Relaxed structures: In0.0625Al0.9375As/In0.0625Ga0.9375As0.125Sb0.875 on InP(001)

Each layer is strained to the substrate's lattice, and an alloy is one quasirandom cell.

Bulk In0.0625Ga0.9375As0.125Sb0.875, strained in its (001) plane (2 As, 15 Ga, 1 In and 14 Sb atoms), relaxed in r2SCAN+rVV10:
32
Lattice="8.3226 0 0 0 8.3226 0 0 0 12.5009" pbc="T T T"
Ga 4.159 -0.001 0.789
In 8.32 0.011 0.8
Ga 0.101 4.146 0.878
Ga 4.072 4.16 0.871
As 2.1 4.138 2.369
Sb 6.236 4.144 2.366
Sb 2.175 0.014 2.451
Sb 6.144 0.024 2.458
Ga 2.099 6.126 3.841
Ga 2.178 2.186 3.93
Ga 6.231 6.22 3.931
Ga 6.135 2.111 4.02
Sb 0.023 6.224 5.446
Sb 0.014 2.102 5.452
As 4.137 2.114 5.459
Sb 4.142 6.213 5.463
Ga 4.145 0.097 6.921
Ga 4.159 4.066 6.942
Ga 0.012 0.002 7.01
Ga 0 4.162 7.04
Sb 2.117 4.145 8.549
Sb 6.204 4.145 8.546
Sb 2.102 0.016 8.563
Sb 6.219 0.017 8.565
Ga 2.104 2.091 10.134
Ga 2.122 6.231 10.11
Ga 6.201 6.214 10.132
Ga 6.219 2.11 10.156
Sb 0.016 2.183 11.66
Sb 0.016 6.139 11.654
Sb 4.145 2.098 11.753
Sb 4.145 6.224 11.754

A superlattice of the two layers (22 Al, 28 As, 22 Ga, 4 In and 20 Sb atoms), relaxed in r2SCAN:
96
Lattice="8.3226 0 0 0 8.3226 0 0 0 35.2509" pbc="T T T"
Al 4.136 0.102 0.617
In 0.026 0.001 0.666
Al 4.154 4.069 0.683
Al 0 4.153 0.745
As 2.194 0.021 2.138
As 6.133 0.02 2.089
As 2.094 4.144 2.087
As 6.223 4.143 2.076
Al 2.114 6.236 3.445
Al 6.207 6.243 3.427
Al 2.094 2.089 3.482
Al 6.229 2.081 3.463
As 4.166 2.087 4.841
As 8.319 2.075 4.813
As 4.165 6.237 4.832
As 8.319 6.248 4.77
Al 4.165 4.164 6.181
Al 8.321 4.17 6.162
Al -0.001 8.315 6.169
Al 4.163 8.322 6.19
As 2.088 4.165 7.527
As 6.237 4.165 7.528
As 2.075 8.32 7.545
As 6.249 8.32 7.545
Al 2.092 2.088 8.897
Al 6.233 2.09 8.893
Al 2.093 6.235 8.901
Al 6.233 6.233 8.897
As 8.321 2.168 10.217
As 8.321 6.154 10.218
As 4.166 2.066 10.283
As 4.166 6.257 10.282
Al 4.164 4.164 11.624
In 8.313 -0.001 11.7
Al 0 4.162 11.659
Al 4.171 8.32 11.691
As 2.104 4.165 12.998
As 6.223 4.165 13.008
As 2.183 8.318 13.146
As 6.141 8.319 13.189
Al 2.119 2.123 14.41
Al 6.208 2.143 14.446
Al 2.109 6.199 14.428
Al 6.217 6.178 14.462
As 0.021 2.206 15.707
As 4.145 2.124 15.834
As 0.019 6.119 15.757
As 4.144 6.196 15.841
Ga 4.154 -0.001 17.149
In 0.003 0.026 17.152
Ga 0.092 4.133 17.255
Ga 4.084 4.159 17.275
As 2.095 4.134 18.749
Sb 2.174 0.015 18.819
Sb 6.145 0.027 18.817
Sb 6.243 4.139 18.765
Ga 2.093 6.126 20.214
Ga 2.173 2.182 20.303
Ga 6.233 6.23 20.302
Ga 6.134 2.101 20.398
Sb 0.013 2.098 21.831
As 4.135 2.111 21.836
Sb 0.022 6.226 21.822
Sb 4.142 6.218 21.834
Ga 4.147 0.097 23.301
Ga 4.159 4.069 23.315
Ga 0.015 0.001 23.387
Ga 0.001 4.163 23.416
Sb 2.101 0.016 24.94
Sb 6.225 0.016 24.942
Sb 2.117 4.148 24.929
Sb 6.206 4.145 24.925
Ga 2.101 2.089 26.512
Ga 6.227 2.107 26.537
Ga 2.119 6.236 26.494
Ga 6.208 6.216 26.512
Sb 4.147 2.086 28.124
Sb 0.019 2.18 28.053
Sb 0.017 6.142 28.051
Sb 4.149 6.234 28.129
Ga 4.161 0.001 29.685
In 8.311 0.012 29.71
Ga 4.073 4.158 29.721
Ga 0.102 4.144 29.776
As 2.127 4.135 31.236
Sb 6.209 4.141 31.236
Sb 2.18 0.014 31.351
Sb 6.132 0.026 31.374
Ga 2.13 6.108 32.722
Ga 2.203 2.199 32.819
Ga 6.196 6.199 32.823
Ga 6.093 2.132 32.919
Sb 0.011 2.195 34.273
Sb 0.026 6.122 34.272
As 4.124 2.126 34.414
Sb 4.134 6.207 34.402
